Relaxed point defects in Pb10Ir6O27 (R3m)

Each is one defect in a periodic cell, named by the atoms that it adds and removes. Nearby atoms may have rearranged, and its site needn't be the most stable one. Unless it was free, the lattice is the bulk crystal's, which may come from another functional.

One O vacancy (Ir18O80Pb30), relaxed in r2SCAN:
128
Lattice="-3.6732 2.1207 12.3051 -14.693 -4.2415 12.3051 7.3465 -4.2415 12.3051" pbc="T T T"
O -2.032 -1.184 5.014
O 2.042 -1.179 5.004
Pb -0.001 -2.108 6.207
Pb -1.82 1.051 6.211
Pb -7.352 -2.107 6.258
O -3.668 -0.217 7.254
O -0.003 -2.551 8.923
O -7.346 -2.543 8.928
O -2.2 1.27 8.924
Ir -9.187 -3.175 9.24
Ir -5.504 -3.174 9.239
Ir -1.844 -3.181 9.24
Ir -3.666 -0.005 9.23
Pb 0.047 -0.027 9.19
O -5.152 -1.262 9.537
O -2.187 -1.267 9.537
O 2.204 -1.272 9.459
O 5.704 -3.293 11.145
O -9.002 -3.282 11.187
O -5.691 -3.279 11.186
O -1.658 -3.288 11.187
O 1.647 -3.298 11.153
O -3.662 0.205 11.18
O 0.191 -0.11 11.348
Pb -1.818 -1.069 12.298
Pb 1.887 -1.089 12.341
Pb -5.507 -1.041 12.28
Pb 3.676 -4.183 12.354
O -11.017 -2.119 13.175
O -3.673 -2.123 13.175
O -7.346 -2.33 13.412
O 0.005 -2.336 13.413
O -5.321 1.165 13.415
O -2.019 1.166 13.409
O 3.674 -4.675 15.094
O -11.019 -4.634 15.059
O -3.672 -4.634 15.067
O -8.842 -0.865 15.067
O -5.848 -0.865 15.071
O -1.496 -0.865 15.059
O 1.464 -0.846 15.089
Ir -9.191 -5.292 15.369
Ir -5.499 -5.291 15.372
Pb -11.018 -2.111 15.391
Ir -7.346 -2.116 15.362
Pb -3.681 -2.127 15.391
Ir -0.012 -2.119 15.369
Pb 3.682 -2.126 15.386
Ir -5.502 1.046 15.371
Ir -1.83 1.057 15.359
O -13.187 -3.376 15.674
O -8.847 -3.373 15.67
O -5.845 -3.375 15.663
O -1.503 -3.376 15.67
O 1.479 -3.39 15.683
O 5.874 -3.391 15.668
O -3.669 0.384 15.674
O -9.384 -5.408 17.317
O -5.302 -5.412 17.319
O -2.042 -5.421 17.315
O 2.036 -5.427 17.319
O -7.346 -1.883 17.315
O -0.009 -1.894 17.317
O 3.682 -2.126 17.625
O -11.019 -2.109 17.769
O -3.683 -2.127 17.769
Pb -7.344 0.001 18.433
Pb 0.003 -0.002 18.421
Pb -7.337 -6.34 18.466
Pb -12.868 -3.187 18.512
Pb -9.164 -3.174 18.513
Pb -1.833 -3.201 18.513
Pb 1.822 -3.2 18.466
Pb -5.525 -3.183 18.563
O -11.019 -4.452 19.545
O -1.654 -0.955 19.545
O 1.67 -0.964 19.532
O -3.677 -4.473 19.573
O -13.053 -0.944 19.573
O -8.984 -0.941 19.573
O -5.709 -0.948 19.573
O -7.341 -6.793 21.226
O -12.485 -2.964 21.228
O -9.552 -2.963 21.227
O -5.144 -2.97 21.233
O -2.21 -2.971 21.227
O 2.212 -2.971 21.226
Pb -7.4 -4.277 21.495
Ir -3.677 -4.25 21.544
Ir -11.018 -4.241 21.503
Pb 0.004 -4.177 21.495
Ir -1.836 -1.062 21.503
Ir 1.843 -1.064 21.494
O -9.545 -5.515 21.749
O 0.004 -1.7 21.749
O -5.156 -5.511 21.843
O -14.689 -1.714 21.842
O -2.191 -5.506 21.852
O -7.347 -1.712 21.852
O -5.682 -7.535 23.485
O -11.013 -4.018 23.458
O -3.679 -4.036 23.491
O -7.546 -4.355 23.652
O -0.002 -4.012 23.652
Pb -5.525 -5.314 24.585
Pb -1.833 -5.285 24.592
Pb -14.676 -2.133 24.603
Pb -11.018 -2.123 24.595
Pb -7.359 -2.133 24.592
Pb -3.67 -2.121 24.595
Pb 3.672 -2.12 24.587
Pb -9.233 -5.333 24.66
O -7.343 -6.578 25.72
O -12.668 -3.078 25.719
O -9.366 -3.076 25.721
O -5.329 -3.077 25.717
O -2.02 -3.075 25.721
O -8.807 -5.086 27.399
O -5.848 -5.106 27.376
Ir -7.33 -6.362 27.676
Ir -5.514 -3.184 27.667
Ir -1.841 -3.195 27.677
O -3.673 -3.854 27.968
O -11.018 -3.827 27.988
O -7.337 -6.131 29.624
Pb -7.346 -4.244 30.738
O -8.993 -5.198 31.864
Ir -9.175 -5.306 33.84
